Relaxed structures: C2/m Al2O3(100) on Fm-3m NaBr(100)

2 cells of Al2O3(100) on 2 of NaBr(100), with [010] along [001]; the film is strained by +5.0% and +1.5% in the plane and −3.5% along its normal. The learned potential PET-MAD placed the film on the substrate, for up to three pairs of terminations. DFT then relaxed up to 6 Å on each side of the interface, with the rest of the substrate held and the rest of the film rigid, and the same atoms of each slab alone.

The interface (32 Al, 14 Br, 14 Na and 48 O atoms), relaxed in r2SCAN+rVV10:
108
Lattice="4.165 4.165 0 -4.165 4.165 0 0 0 56" pbc="T T F"
Br -2.081 6.242 7.542
Br 2.084 6.242 7.542
Na -4.162 4.162 7.671
Na 0.003 4.162 7.671
Na -2.074 2.085 10.532
Na -2.074 6.25 10.532
Br 0 4.162 10.57
Br 0 8.327 10.57
Na 0 0 13.502
Br -2.083 2.083 13.502
Br 2.083 2.083 13.502
Na 0 4.165 13.502
Br 0 0 16.447
Na -2.082 2.082 16.447
Na 2.083 2.083 16.447
Br 0 4.165 16.447
Na 0 0 19.392
Br -2.082 2.082 19.392
Br 2.083 2.083 19.392
Na 0 4.165 19.392
Br -0.003 4.16 22.349
Br 4.16 4.162 22.29
Na -2.086 6.242 22.352
Na 2.078 6.245 22.356
Na 4.154 4.16 25.137
Na -0.004 4.153 25.318
Br -2.087 6.235 25.346
Br 2.072 6.242 25.27
O 0.127 1.908 28.23
O 2.224 4.005 28.233
O -2.253 4.288 28.248
O -0.156 6.385 28.249
Al 2.066 2.066 28.422
Al 4.148 4.149 28.516
Al -1.059 3.097 28.968
Al 1.034 5.191 28.97
O -0.004 4.135 29.943
O 2.079 6.218 29.959
O 2.053 2.079 30.258
O 4.135 4.161 30.303
Al -3.119 5.186 31.229
Al -1.053 7.251 31.229
Al -0.069 4.2 31.808
Al 2.01 6.286 31.813
O -1.963 4.018 31.913
O 0.114 6.095 31.915
O -0.132 2.185 31.984
O 1.945 4.26 31.984
O 0.048 4.087 33.714
O 2.13 6.17 33.714
O 1.898 2.228 33.805
O 3.98 4.31 33.805
Al -0.007 2.049 33.872
Al 2.076 4.132 33.872
Al -1.11 5.234 34.531
Al 0.973 7.316 34.531
O -2.111 4.153 35.49
O -0.028 6.235 35.49
O -0.08 2.131 35.708
O 2.002 4.213 35.708
Al 1 3.133 36.668
Al 3.083 5.216 36.668
Al -2.186 4.231 37.326
Al -0.104 6.313 37.326
O -2.007 6.137 37.394
O 0.076 8.219 37.394
O -0.155 4.282 37.484
O 1.928 6.364 37.484
O -2.052 4.104 39.214
O 0.031 6.187 39.214
O -0.201 2.245 39.305
O 1.881 4.327 39.305
Al -0.023 4.149 39.371
Al 2.059 6.231 39.371
Al 0.956 1.085 40.031
Al 3.038 3.168 40.031
O 2.037 2.087 40.99
O 4.12 4.17 40.99
O -0.097 4.23 41.207
O 1.986 6.313 41.207
Al -1.099 3.15 42.168
Al 0.984 5.232 42.168
Al 1.962 2.165 42.826
Al 4.044 4.248 42.826
O 0.059 1.988 42.893
O 2.141 4.071 42.893
O -2.254 4.299 42.984
O -0.172 6.381 42.984
O -2.074 6.205 44.708
O 0.008 8.288 44.708
O -0.241 4.37 44.773
O 1.842 6.453 44.773
Al -2.136 4.182 44.893
Al -0.053 6.264 44.893
Al 0.919 3.209 45.463
Al 3.002 5.291 45.463
O -0.097 2.143 46.408
O 1.985 4.226 46.408
O -2.205 4.248 46.754
O -0.122 6.331 46.754
Al -1.155 5.281 47.74
Al 0.928 7.364 47.74
Al -0.109 2.152 48.217
Al 1.974 4.234 48.217
O 1.817 2.308 48.471
O 0.041 4.084 48.456
O 3.9 4.391 48.471
O 2.124 6.167 48.456

The strained slab of C2/m Al2O3(100) alone (32 Al and 48 O atoms), relaxed in r2SCAN+rVV10:
80
Lattice="4.165 4.165 0 -4.165 4.165 0 0 0 33.6" pbc="T T F"
O 0.137 1.912 6.681
O 2.219 3.994 6.681
O -2.249 4.298 6.697
O -0.167 6.381 6.697
Al 2.065 2.066 6.931
Al 4.147 4.149 6.931
Al -1.054 3.103 7.411
Al 1.029 5.185 7.41
O -0.004 4.136 8.398
O 2.078 6.218 8.398
O 2.052 2.079 8.738
O 4.135 4.162 8.738
Al -3.128 5.177 9.685
Al -1.045 7.26 9.685
Al -0.071 4.203 10.258
Al 2.012 6.285 10.259
O -0.135 2.183 10.436
O -1.966 4.015 10.368
O 1.947 4.265 10.436
O 0.117 6.098 10.368
O 0.046 4.089 12.165
O 2.129 6.172 12.165
Al -0.008 2.051 12.323
O 1.896 2.23 12.256
Al 2.074 4.134 12.323
O 3.979 4.312 12.256
Al -1.111 5.236 12.982
Al 0.971 7.318 12.982
O -2.112 4.155 13.941
O -0.03 6.237 13.941
O -0.082 2.133 14.158
O 2.001 4.215 14.158
Al 0.999 3.135 15.119
Al 3.081 5.218 15.119
Al -2.188 4.233 15.777
O -2.009 6.139 15.845
Al -0.105 6.315 15.777
O 0.074 8.221 15.845
O -0.156 4.284 15.935
O 1.926 6.366 15.935
O -2.053 4.106 17.664
O 0.029 6.189 17.664
O -0.203 2.247 17.756
Al -0.025 4.151 17.822
O 1.879 4.329 17.756
Al 2.057 6.233 17.822
Al 0.954 1.088 18.481
Al 3.037 3.17 18.481
O 2.036 2.089 19.441
O 4.118 4.172 19.441
O -0.098 4.232 19.658
O 1.984 6.315 19.658
Al -1.101 3.152 20.619
Al 0.982 5.235 20.619
O 0.057 1.991 21.344
Al 1.96 2.167 21.277
O 2.14 4.073 21.344
Al 4.043 4.25 21.277
O -2.256 4.301 21.435
O -0.173 6.383 21.435
O -0.242 4.372 23.224
O -2.075 6.207 23.159
O 1.84 6.455 23.224
O 0.007 8.29 23.159
Al -2.137 4.184 23.344
Al -0.055 6.266 23.344
Al 0.918 3.211 23.914
Al 3 5.293 23.914
O -0.099 2.146 24.859
O 1.984 4.228 24.859
O -2.206 4.25 25.205
O -0.124 6.333 25.205
Al -1.157 5.283 26.191
Al 0.926 7.366 26.191
Al -0.11 2.154 26.668
Al 1.972 4.237 26.668
O 1.816 2.31 26.922
O 0.04 4.086 26.907
O 3.898 4.393 26.922
O 2.122 6.169 26.907
